Relaxed surfaces of Se11Bi25MnThPbS3Te7 (P1)

Miller indices refer to the conventional cell with roughly a = 11.4 Å, b = 11.4 Å, c = 15.4 Å, alpha = 90.0°, beta = 68.3°, gamma = 120.0°. A slab's termination, or an adsorbate's site, needn't be the most stable one. Unless it was free, the lattice is the bulk crystal's, which may come from another functional.

A (001) slab (25 Bi, 1 Mn, 1 Pb, 3 S, 11 Se, 7 Te and 1 Th atoms, net moment 5 μB), relaxed in r2SCAN+rVV10 with the first 21 atoms held:
49
Lattice="11.3619 0 0 5.6817 9.853 0 0 0 26.8073" pbc="T T F"
Se 12.095 2.17 11.333
Se 14.838 9.391 11.328
Se 11.352 6.49 11.442
Se 7.223 8.107 11.356
Se 4.875 1.05 11.495
Se 8.011 3.699 11.49
Se 4.125 5.075 11.5
Bi 2.408 0.447 13.236
Bi 9.703 1.856 13.23
Bi 12.976 4.679 13.233
Bi 8.941 6.145 13.223
Bi 4.877 7.487 13.24
Th 5.683 3.268 13.333
Pb 12.209 8.891 13.252
S 6.51 5.633 14.537
S 7.354 1.496 14.588
S 3.233 2.791 14.55
Se 10.523 4.247 14.713
Se 13.864 6.886 14.749
Se 9.66 8.418 14.741
Se 17.021 9.834 14.747
Te 5.681 3.267 7.804
Te 12.962 4.668 7.812
Te 8.929 6.113 7.816
Te 12.191 8.882 7.817
Te 9.841 1.74 7.914
Te 4.906 7.634 7.936
Te 2.292 0.407 7.952
Bi 7.383 1.397 9.501
Bi 3.218 2.733 9.528
Bi 10.576 4.143 9.53
Bi 6.458 5.661 9.483
Bi 13.83 7.058 9.524
Bi 9.69 8.439 9.538
Mn 17.029 9.851 9.747
Bi 12.168 2.319 17.243
Bi 4.867 0.92 17.259
Bi 8.101 3.728 17.293
Bi 4.093 5.098 17.303
Bi 11.354 6.536 17.266
Bi 7.275 7.922 17.286
Bi 14.599 9.329 17.258
Bi 2.423 0.432 18.979
Bi 9.745 1.831 18.983
Bi 12.987 4.653 18.99
Bi 8.926 6.069 19.023
Bi 4.832 7.468 19.035
Bi 12.157 8.889 18.992
Bi 5.695 3.213 19.061

A (001) slab (25 Bi, 1 Mn, 1 Pb, 3 S, 11 Se, 7 Te and 1 Th atoms, net moment 4.9 μB), relaxed in r2SCAN+rVV10 with the first 18 atoms held:
49
Lattice="11.3619 0 0 5.6817 9.853 0 0 0 27.0187" pbc="T T F"
Te 5.678 3.264 12.27
Te 12.972 4.668 12.279
Te 8.932 6.103 12.284
Te 12.184 8.887 12.28
Te 2.278 0.407 12.421
Te 9.846 1.742 12.387
Te 4.912 7.643 12.406
Bi 7.377 1.395 13.99
Bi 3.216 2.732 14.015
Bi 10.583 4.152 14.017
Bi 6.458 5.66 13.975
Bi 13.827 7.064 14.005
Bi 9.688 8.436 14.02
Mn 11.35 0.001 14.244
Se 12.095 2.17 15.793
Se 7.223 8.107 15.816
Se 14.838 9.391 15.788
Se 11.352 6.49 15.902
Bi 10.539 4.193 7.822
Bi 13.805 7.027 7.816
Bi 9.721 8.447 7.818
Bi 5.674 9.842 7.816
Bi 7.281 1.397 7.856
Bi 3.249 2.817 7.858
Bi 6.496 5.604 7.853
Bi 12.159 2.324 9.548
Bi 11.354 6.557 9.507
Bi 7.293 7.973 9.544
Bi 14.611 9.367 9.543
Bi 4.844 0.916 9.571
Bi 8.124 3.73 9.572
Bi 4.054 5.171 9.569
Se 4.877 1.026 15.907
Se 8.012 3.694 15.886
Se 4.127 5.085 15.903
Bi 9.706 1.867 17.746
Bi 12.971 4.672 17.749
Bi 8.935 6.161 17.736
Bi 2.382 0.416 17.757
Th 5.681 3.262 17.764
Bi 4.856 7.477 17.76
Pb 12.202 8.859 17.788
S 7.358 1.519 19.011
S 3.238 2.775 18.968
S 6.503 5.622 18.959
Se 10.533 4.262 19.185
Se 13.896 6.842 19.241
Se 9.608 8.402 19.232
Se 16.998 9.839 19.221
